Relaxed structures: Immm RbO(001) on Fm-3m GeTe(110)

1 cell of RbO(001) on 1 of GeTe(110), with [100] along [1-10]; the film is strained by +1.5% and −0.1% in the plane and −0.4% along its normal. The learned potential PET-MAD placed the film on the substrate, for up to three pairs of terminations. DFT then relaxed up to 6 Å on each side of the interface, with the rest of the substrate held and the rest of the film rigid, and the same atoms of each slab alone.

The strained slab of Immm RbO(001) alone (12 O and 12 Rb atoms), relaxed in r2SCAN+rVV10:
24
Lattice="4.2036 0 0 0 5.9447 0 0 0 33.6" pbc="T T F"
Rb 2.103 1.093 6.624
O 0.002 0.345 8.135
O 0.002 1.848 8.132
Rb 0.01 4.07 9.757
Rb 2.105 1.099 9.891
O 2.113 3.323 11.56
O 2.113 4.82 11.559
Rb 2.115 1.1 13.339
Rb 0.013 4.072 13.258
O 0.011 0.348 15.048
O 0.016 1.852 15.049
Rb 2.115 1.1 16.758
Rb 0.013 4.072 16.839
O 2.113 3.321 18.548
O 2.118 4.824 18.548
Rb 2.115 1.1 20.338
Rb 0.013 4.072 20.258
O 0.009 0.343 22.029
O 0.012 1.849 22.031
Rb 0.007 4.072 23.734
Rb 2.113 1.098 23.816
O 2.105 3.314 25.448
O 2.105 4.827 25.449
Rb 0.002 4.064 27.011
